Relaxed structures from a DFT study of MoF6 adsorbed on β-Si3N4(0001) with 6.0 F and 6.0 NH per nm²

They can include metastable forms and reference structures, such as a clean host or a free molecule. Learned potentials proposed many of the starting structures, and made any amorphous part.

A slab (F15H27MoN60Si45), relaxed in r2SCAN+rVV10 with the first 60 atoms held:
148
Lattice="13.1581 0 0 -6.5791 11.3953 0 0 0 29" pbc="T T F"
H 10.907 0.976 5
H 6.859 1.361 5
H 1.971 1.461 5
H 4.328 4.775 5
H 0.28 5.159 5
H 8.55 5.26 5
H -2.251 8.573 5
H 6.859 8.957 5
H 1.971 9.058 5
H 4.546 1.866 5.36
H -0.657 2.727 5.36
H 9.268 3.005 5.359
H -2.033 5.664 5.36
H 5.922 6.525 5.36
H 2.689 6.803 5.359
H 4.546 9.463 5.36
H -0.657 10.323 5.36
H -3.89 10.602 5.359
N 8.772 0 6.197
Si 10.487 0.212 6.197
Si 7.731 1.379 6.197
Si 1.52 2.207 6.197
N -0.203 2.392 6.197
N 4.609 2.426 6.197
N 8.752 2.779 6.197
N 2.193 3.798 6.197
Si 3.908 4.011 6.197
Si 1.152 5.177 6.197
Si 8.099 6.006 6.197
N -1.97 6.225 6.197
N 6.376 6.191 6.197
N 2.173 6.577 6.197
N -4.386 7.597 6.197
Si -2.672 7.809 6.197
Si 7.731 8.975 6.197
Si 1.52 9.804 6.197
N -0.203 9.989 6.197
N 4.609 10.023 6.197
N -4.406 10.375 6.197
N 4.386 0 7.649
N 10.985 1.02 7.649
N 1.97 1.372 7.649
N 6.782 1.406 7.649
Si 5.059 1.591 7.649
Si -1.152 2.42 7.649
Si 9.251 3.586 7.649
N -2.193 3.799 7.649
N 4.406 4.818 7.649
N 0.203 5.205 7.649
N 8.549 5.171 7.649
Si -1.52 5.389 7.649
Si 5.427 6.218 7.649
Si 2.672 7.384 7.649
N 4.386 7.597 7.649
N -2.173 8.617 7.649
N 1.97 8.969 7.649
N 6.782 9.003 7.649
Si 5.059 9.188 7.649
Si -1.152 10.017 7.649
Si -3.908 11.183 7.649
N 8.771 0 9.104
Si 10.488 0.202 9.093
Si 7.738 1.385 9.093
Si 1.51 2.211 9.092
N -0.218 2.386 9.104
N 4.622 2.416 9.104
N 8.755 2.794 9.103
N 2.193 3.798 9.103
Si 3.91 4 9.094
Si 1.16 5.184 9.092
Si 8.089 6.01 9.093
N -1.958 6.215 9.104
N 6.36 6.185 9.105
N 2.177 6.593 9.105
N -4.386 7.598 9.104
Si -2.669 7.8 9.094
Si 7.739 8.983 9.093
Si 1.509 9.807 9.093
N -0.219 9.983 9.104
N 4.621 10.012 9.105
N -4.404 10.392 9.103
N 10.948 1.028 10.536
N 1.993 1.398 10.536
N 6.793 1.375 10.537
N 4.371 4.825 10.539
N 0.215 5.17 10.536
N 8.574 5.198 10.535
N -2.206 8.623 10.538
N 1.992 8.995 10.538
N 6.794 8.972 10.538
Si 5.075 1.588 10.571
Si -1.163 2.406 10.569
Si 9.245 3.603 10.569
Si -1.502 5.386 10.569
Si 5.416 6.204 10.572
Si 2.664 7.401 10.573
Si 5.077 9.186 10.573
Si -1.162 10.004 10.571
Si -3.913 11.198 10.571
N 4.386 0 10.664
N -2.192 3.798 10.667
N 4.386 7.597 10.673
N -0.143 2.355 11.943
N 4.608 2.495 11.946
N 8.692 2.746 11.943
N 6.439 6.151 11.945
N -1.969 6.292 11.943
N 2.107 6.542 11.946
N -0.144 9.957 11.946
N 4.611 10.098 11.946
N -4.463 10.339 11.946
Si 10.463 0.231 11.982
Si 7.729 1.356 11.982
Si 1.543 2.219 11.98
Si 3.886 4.025 11.985
Si 1.148 5.148 11.982
Si 8.126 6.017 11.982
Si -2.691 7.822 11.984
Si 7.73 8.949 11.983
Si 1.542 9.817 11.984
N 8.771 0.002 12.134
N 2.192 3.798 12.133
N -4.385 7.596 12.133
H 4.61 1.958 12.805
H -0.61 2.583 12.812
H 9.123 3.037 12.811
H -1.931 5.774 12.812
H 5.972 6.383 12.814
H 2.544 6.829 12.814
H 4.644 9.578 12.814
H -0.613 10.236 12.8
H -3.984 10.601 12.8
F 10.925 1.073 13.254
F 6.778 1.348 13.26
F 2.031 1.399 13.255
F 4.345 4.871 13.255
F 0.188 5.126 13.254
F 8.624 5.196 13.254
F -2.227 8.644 13.266
F 6.769 8.925 13.255
F 2.044 8.997 13.255
F -2.135 11.329 13.998
F 4.01 2.086 15.303
F -4.126 11.388 15.646
Mo 4.242 0.335 15.799
F 6.041 0.613 15.95
F -2.058 9.969 16.207
F 4.005 0.776 17.554

A slab (F15H27MoN60Si45), relaxed in r2SCAN+rVV10 with the first 60 atoms held:
148
Lattice="13.1581 0 0 -6.5791 11.3953 0 0 0 29" pbc="T T F"
H 10.907 0.976 5
H 6.859 1.361 5
H 1.971 1.461 5
H 4.328 4.775 5
H 0.28 5.159 5
H 8.55 5.26 5
H -2.251 8.573 5
H 6.859 8.957 5
H 1.971 9.058 5
H 4.546 1.866 5.36
H -0.657 2.727 5.36
H 9.268 3.005 5.359
H -2.033 5.664 5.36
H 5.922 6.525 5.36
H 2.689 6.803 5.359
H 4.546 9.463 5.36
H -0.657 10.323 5.36
H -3.89 10.602 5.359
N 8.772 0 6.197
Si 10.487 0.212 6.197
Si 7.731 1.379 6.197
Si 1.52 2.207 6.197
N -0.203 2.392 6.197
N 4.609 2.426 6.197
N 8.752 2.779 6.197
N 2.193 3.798 6.197
Si 3.908 4.011 6.197
Si 1.152 5.177 6.197
Si 8.099 6.006 6.197
N -1.97 6.225 6.197
N 6.376 6.191 6.197
N 2.173 6.577 6.197
N -4.386 7.597 6.197
Si -2.672 7.809 6.197
Si 7.731 8.975 6.197
Si 1.52 9.804 6.197
N -0.203 9.989 6.197
N 4.609 10.023 6.197
N -4.406 10.375 6.197
N 4.386 0 7.649
N 10.985 1.02 7.649
N 1.97 1.372 7.649
N 6.782 1.406 7.649
Si 5.059 1.591 7.649
Si -1.152 2.42 7.649
Si 9.251 3.586 7.649
N -2.193 3.799 7.649
N 4.406 4.818 7.649
N 0.203 5.205 7.649
N 8.549 5.171 7.649
Si -1.52 5.389 7.649
Si 5.427 6.218 7.649
Si 2.672 7.384 7.649
N 4.386 7.597 7.649
N -2.173 8.617 7.649
N 1.97 8.969 7.649
N 6.782 9.003 7.649
Si 5.059 9.188 7.649
Si -1.152 10.017 7.649
Si -3.908 11.183 7.649
N 8.771 0 9.103
Si 10.488 0.202 9.093
Si 7.738 1.385 9.093
Si 1.51 2.211 9.093
N -0.218 2.386 9.104
N 4.622 2.417 9.103
N 8.755 2.794 9.103
N 2.193 3.798 9.103
Si 3.91 4 9.094
Si 1.16 5.184 9.092
Si 8.089 6.01 9.093
N -1.958 6.214 9.104
N 6.36 6.186 9.105
N 2.177 6.593 9.105
N -4.386 7.598 9.104
Si -2.669 7.8 9.094
Si 7.739 8.983 9.093
Si 1.509 9.807 9.093
N -0.219 9.983 9.104
N 4.621 10.012 9.105
N -4.404 10.392 9.103
N 10.948 1.028 10.536
N 1.994 1.398 10.536
N 6.793 1.374 10.536
N 4.371 4.826 10.538
N 0.214 5.169 10.536
N 8.574 5.197 10.535
N -2.206 8.623 10.538
N 1.991 8.996 10.539
N 6.794 8.972 10.538
Si 5.075 1.588 10.57
Si -1.163 2.405 10.57
Si 9.245 3.603 10.569
Si -1.502 5.385 10.569
Si 5.416 6.205 10.572
Si 2.664 7.402 10.573
Si 5.077 9.187 10.573
Si -1.163 10.003 10.572
Si -3.913 11.198 10.571
N 4.386 0 10.665
N -2.193 3.797 10.667
N 4.386 7.598 10.673
N -0.142 2.354 11.944
N 4.609 2.497 11.944
N 8.691 2.745 11.943
N 6.439 6.151 11.945
N -1.969 6.291 11.943
N 2.107 6.543 11.946
N -0.145 9.957 11.947
N 4.611 10.098 11.946
N -4.461 10.338 11.946
Si 10.462 0.231 11.982
Si 7.728 1.355 11.981
Si 1.544 2.218 11.98
Si 3.886 4.027 11.985
Si 1.148 5.149 11.982
Si 8.126 6.016 11.982
Si -2.691 7.821 11.983
Si 7.731 8.949 11.983
Si 1.541 9.817 11.984
N 8.77 0.002 12.134
N 2.193 3.798 12.132
N -4.385 7.596 12.132
H 4.618 1.966 12.806
H -0.609 2.583 12.812
H 9.123 3.035 12.812
H -1.931 5.773 12.812
H 5.972 6.382 12.813
H 2.543 6.829 12.814
H 4.642 9.577 12.814
H -0.615 10.23 12.803
H -3.976 10.595 12.799
F 10.924 1.074 13.254
F 6.773 1.346 13.256
F 2.036 1.401 13.255
F 4.345 4.874 13.253
F 0.188 5.126 13.254
F 8.623 5.196 13.254
F -2.226 8.642 13.265
F 6.769 8.925 13.255
F 2.043 8.997 13.256
F -2.169 11.303 14.06
F 4.238 2.184 15.189
F 2.505 0.31 15.787
Mo 4.324 0.464 15.828
F 6.146 0.557 15.9
F -2.15 10.114 16.366
F 4.225 1.073 17.546
